Relaxed structures from a DFT study of a 5-layer stack of WS2 in AbA BcB CbC BaB AcA stacking; sites lettered from the bottom, anions in capitals

They can include metastable forms, forms that only their symmetry keeps from distorting, and reference structures, such as a clean host or a free molecule. Many lattices were held, and may come from another functional.

A free-standing sheet (10 S and 5 W atoms), relaxed in r2SCAN+rVV10:
15
Lattice="2.7482 -1.5867 0 2.7482 1.5867 0 0 0 43" pbc="T T F"
S 0 0 7.423
W 1.832 0 8.988
S 0 0 10.553
S 1.832 0 13.682
W 3.664 0 15.246
S 1.832 0 16.812
S 3.664 0 19.939
W 1.832 0 21.504
S 3.664 0 23.069
S 1.832 0 26.188
W 0 0 27.752
S 1.832 0 29.317
S 0 0 32.445
W 3.664 0 34.009
S 0 0 35.574

A free-standing sheet (10 S and 5 W atoms), relaxed in rev-vdW-DF2:
15
Lattice="2.7455 -1.5851 0 2.7455 1.5851 0 0 0 43" pbc="T T F"
S 0 0 7.499
W 1.83 0 9.078
S 0 0 10.657
S 1.83 0 13.708
W 3.661 0 15.287
S 1.83 0 16.867
S 3.661 0 19.923
W 1.83 0 21.502
S 3.661 0 23.082
S 1.83 0 26.132
W 0 0 27.711
S 1.83 0 29.291
S 0 0 32.342
W 3.661 0 33.921
S 0 0 35.5

A free-standing sheet (10 S and 5 W atoms), relaxed in optB86b-vdW:
15
Lattice="2.7439 -1.5842 0 2.7439 1.5842 0 0 0 43" pbc="T T F"
S 0 0 7.463
W 1.829 0 9.042
S 0 0 10.623
S 1.829 0 13.689
W 3.659 0 15.268
S 1.829 0 16.849
S 3.659 0 19.923
W 1.829 0 21.504
S 3.659 0 23.084
S 1.829 0 26.149
W 0 0 27.729
S 1.829 0 29.309
S 0 0 32.376
W 3.659 0 33.956
S 0 0 35.535

A free-standing sheet (10 S and 5 W atoms), relaxed in LDA:
15
Lattice="2.7114 -1.5654 0 2.7114 1.5654 0 0 0 43" pbc="T T F"
S 0 0 7.787
W 1.808 0 9.352
S 0 0 10.918
S 1.808 0 13.856
W 3.615 0 15.421
S 1.808 0 16.989
S 3.615 0 19.934
W 1.808 0 21.501
S 3.615 0 23.067
S 1.808 0 26.012
W 0 0 27.577
S 1.808 0 29.144
S 0 0 32.082
W 3.615 0 33.647
S 0 0 35.212
